Relaxed structures from a DFT study of these cases:
- rutile TiO2 with 1 Mg for Ti and 2 interstitial H in 8 formula units; lowest arrangement found, stress-free
- anatase TiO2 with 1 Mg for Ti and 2 interstitial H in 8 formula units; lowest arrangement found, stress-free

They can include metastable forms, forms that only their symmetry keeps from distorting, and reference structures, such as a clean host or a free molecule. Many lattices were held, and may come from another functional. Learned potentials proposed many of the starting structures, and made any amorphous part.

A crystal, started in the rutile structure (MgTi7H2O16), loosely relaxed in PBEsol with the lattice free:
{"group": "P-1", "cell": {"a": 6.498, "b": 6.59, "c": 7.439, "alpha": 115.04, "beta": 114.43, "gamma": 92.59}, "sites": [["H", "2i", 0.3242, 0.3628, 0.7529], ["Mg", "1b", 0, 0, 0.5], ["O", "2i", 0.0494, 0.7286, 0.0034], ["O", "2i", 0.1121, 0.9342, 0.7665], ["O", "2i", 0.1763, 0.3399, 0.7623], ["O", "2i", 0.1955, 0.5193, 0.5], ["O", "2i", 0.3113, 0.9812, 0.503], ["O", "2i", 0.3591, 0.1819, 0.2543], ["O", "2i", 0.4062, 0.5736, 0.2541], ["O", "2i", 0.4443, 0.7702, 0.0002], ["Ti", "1h", 0.5, 0.5, 0.5], ["Ti", "2i", 0.1034, 0.6485, 0.7529], ["Ti", "2i", 0.2752, 0.2375, 0.007], ["Ti", "2i", 0.3601, 0.8733, 0.2592]]}

A crystal, started in the rutile structure (2 H, 1 Mg, 16 O and 7 Ti atoms), loosely relaxed in PBEsol with the lattice free:
26
Lattice="4.7236 4.5148 -0.0044 4.7144 -4.5063 -0.0002 -4.7161 -0.0015 -5.9406" pbc="T T T"
O 3.124 -1.27 -5.867
O -3.258 1.299 -5.873
O 1.465 1.311 -5.858
O -1.557 -1.242 -5.842
O 0.758 -0.953 -4.466
O -0.839 1.181 -4.46
H -0.225 1.973 -4.454
Ti 2.078 -2.224 -4.412
O 3.853 0.968 -4.362
Ti 2.462 2.336 -4.424
O 0.757 3.429 -4.332
Ti 4.69 -0.095 -2.973
O 1.457 -3.204 -2.9
O 3.07 -1.2 -2.894
Mg -0.162 0.046 -2.902
H 2.127 0.308 -2.907
O 1.581 1.149 -2.897
O 3.084 3.202 -2.899
Ti 2.217 -2.196 -1.424
O 5.516 -0.968 -1.449
O 3.837 0.966 -1.426
Ti 2.478 2.276 -1.379
O 3.753 -3.475 -1.3
O 0.797 -0.973 -1.308
Ti 4.605 -4.431 -0.045
Ti 4.794 0.003 -0.018

A crystal, started in the rutile structure (2 H, 1 Mg, 16 O and 7 Ti atoms), loosely relaxed in PBEsol with the lattice free:
26
Lattice="4.7069 4.5015 0.0028 4.7495 -4.5438 -0.0077 -4.7251 0.0143 -5.9417" pbc="T T T"
O -1.538 -1.345 -5.941
Ti -0.127 -0.075 -5.917
O 1.503 1.243 -5.916
Ti 0.07 4.466 -5.867
Mg 2.385 -2.287 -4.477
O 0.79 -0.981 -4.481
O -0.833 0.901 -4.483
O 3.919 0.904 -4.464
Ti 2.445 2.083 -4.403
O 0.842 3.522 -4.449
Ti -0.038 -0.093 -3.116
O 1.574 1.166 -3.014
O 3.188 3.176 -2.991
O 1.554 -3.296 -2.879
O 3.133 -1.153 -2.913
H 2.554 -0.337 -2.936
Ti 4.94 -0.069 -2.926
O 3.972 -3.393 -1.549
H 4.591 -2.6 -1.53
O 5.527 -1.127 -1.509
O 0.822 -0.986 -1.514
O 3.923 0.913 -1.493
Ti 2.153 -2.29 -1.409
Ti 2.474 2.201 -1.391
O 8.007 -1.278 -0.152
O 1.492 1.229 -0.128

A crystal, started in the rutile structure (2 H, 1 Mg, 16 O and 7 Ti atoms), loosely relaxed in PBEsol with the lattice free:
26
Lattice="4.547 4.7611 -0.0085 4.4927 -4.7063 0.0109 -4.5213 -0.015 -5.9425" pbc="T T T"
Ti 2.175 2.368 -4.603
O 3.534 0.84 -4.483
O 0.952 3.866 -4.503
Ti 2.077 -2.371 -4.434
O -1.037 0.891 -4.37
O 0.971 -0.853 -4.347
Ti 4.403 -0.045 -3.082
Ti -0.018 0.17 -3.093
O 1.165 -3.156 -2.968
O 1.281 1.568 -2.981
H 4.221 2.549 -2.996
O 3.397 3.126 -2.987
O 3.217 -1.513 -2.942
O 5.683 -0.759 -1.622
H 6.46 -0.128 -1.594
O 3.529 0.839 -1.598
O 3.419 -3.943 -1.493
Ti 2.217 -2.243 -1.458
O 0.941 -0.827 -1.462
Ti 2.264 2.137 -1.445
Ti 4.397 4.621 -0.095
O 5.752 -3.193 0.004
O 3.17 -1.559 -0.011
Mg 4.505 -0.006 -0.016
O 5.836 1.574 -0.03
O 3.19 3.191 -0.026

A crystal, started in the rutile structure (2 H, 1 Mg, 16 O and 7 Ti atoms), loosely relaxed in PBEsol with the lattice free:
26
Lattice="4.7303 4.5048 -0.0026 4.7499 -4.5243 -0.0042 -4.7359 0.0086 -5.9226" pbc="T T T"
O 3.223 -1.293 -5.901
Ti 0.002 -0.074 -5.918
O -3.215 1.312 -5.905
H -0.149 -2.573 -4.464
Mg 2.271 2.277 -4.457
Ti 2.48 -2.349 -4.38
O 0.79 -1.04 -4.435
O -0.817 0.952 -4.443
O 3.987 1.127 -4.442
O 0.743 3.6 -4.446
O 1.594 -3.293 -2.994
O 3.207 -1.274 -3.007
Ti 4.715 -0.116 -2.934
Ti 0.182 0.046 -2.945
O 1.511 1.276 -2.874
O 3.125 3.377 -2.893
H 2.532 4.179 -2.875
O 3.916 -3.576 -1.49
O 0.845 -0.979 -1.477
O 5.576 -0.967 -1.519
O 3.87 0.981 -1.513
Ti 2.421 -2.372 -1.374
Ti 2.397 2.126 -1.403
O 3.256 -1.272 -0.121
O 6.208 1.232 -0.113
Ti 4.729 4.379 -0.042

A crystal, started in the rutile structure (MgTi7H2O16), relaxed in PBEsol with the lattice free:
{"group": "Cm", "cell": {"a": 9.09, "b": 11.833, "c": 6.502, "beta": 133.33}, "sites": [["H", "4b", 0.2695, 0.1319, 0.9605], ["Mg", "2a", 0.4977, 0, 0.9965], ["O", "2a", 0.0149, 0, 0.313], ["O", "2a", 0.018, 0.5, 0.3284], ["O", "2a", 0.482, 0.5, 0.6694], ["O", "2a", 0.4844, 0, 0.6741], ["O", "4b", 0.0171, 0.2509, 0.3164], ["O", "4b", 0.1966, 0.1241, 0.1635], ["O", "4b", 0.198, 0.3673, 0.1778], ["O", "4b", 0.2903, 0.1325, 0.8285], ["O", "4b", 0.3082, 0.3768, 0.8201], ["O", "4b", 0.4794, 0.2473, 0.6752], ["Ti", "2a", 0.0028, 0, 0.9726], ["Ti", "4b", 0.0129, 0.2471, 0.9946], ["Ti", "4b", 0.0211, 0.3801, 0.5233], ["Ti", "4b", 0.4766, 0.3726, 0.4495]]}

A crystal, started in the rutile structure (MgTi7H2O16), relaxed in r2SCAN+rVV10 with the lattice free:
{"group": "Cm", "cell": {"a": 9.088, "b": 11.857, "c": 6.491, "beta": 133.38}, "sites": [["H", "4b", 0.2717, 0.1304, 0.9572], ["Mg", "2a", 0.4992, 0, 0.9977], ["O", "2a", 0.0136, 0, 0.3116], ["O", "2a", 0.0169, 0.5, 0.327], ["O", "2a", 0.4824, 0.5, 0.6705], ["O", "2a", 0.4847, 0, 0.6752], ["O", "4b", 0.016, 0.2508, 0.3151], ["O", "4b", 0.1964, 0.1241, 0.1664], ["O", "4b", 0.1975, 0.3679, 0.1775], ["O", "4b", 0.2914, 0.1314, 0.8266], ["O", "4b", 0.3078, 0.3765, 0.8194], ["O", "4b", 0.4802, 0.2477, 0.6759], ["Ti", "2a", 0.0017, 0, 0.9746], ["Ti", "4b", 0.0137, 0.2469, 0.9971], ["Ti", "4b", 0.0195, 0.3802, 0.5224], ["Ti", "4b", 0.476, 0.3727, 0.4504]]}

A crystal, started in the rutile structure (MgTi7H2O16), relaxed in LDA with the lattice free:
{"group": "Cm", "cell": {"a": 8.948, "b": 11.736, "c": 6.425, "beta": 133.11}, "sites": [["H", "4b", 0.2663, 0.1308, 0.9642], ["Mg", "2a", 0.4972, 0, 0.9956], ["O", "2a", 0.0206, 0, 0.3154], ["O", "2a", 0.0217, 0.5, 0.3302], ["O", "2a", 0.4799, 0, 0.6702], ["O", "2a", 0.4802, 0.5, 0.6665], ["O", "4b", 0.0215, 0.2509, 0.3186], ["O", "4b", 0.1985, 0.368, 0.1736], ["O", "4b", 0.1996, 0.1243, 0.1605], ["O", "4b", 0.2901, 0.1324, 0.8318], ["O", "4b", 0.3085, 0.3767, 0.8228], ["O", "4b", 0.4765, 0.2479, 0.6714], ["Ti", "2a", 0.0011, 0, 0.9744], ["Ti", "4b", 0.0116, 0.2478, 0.9953], ["Ti", "4b", 0.0179, 0.3799, 0.5196], ["Ti", "4b", 0.4784, 0.373, 0.4524]]}
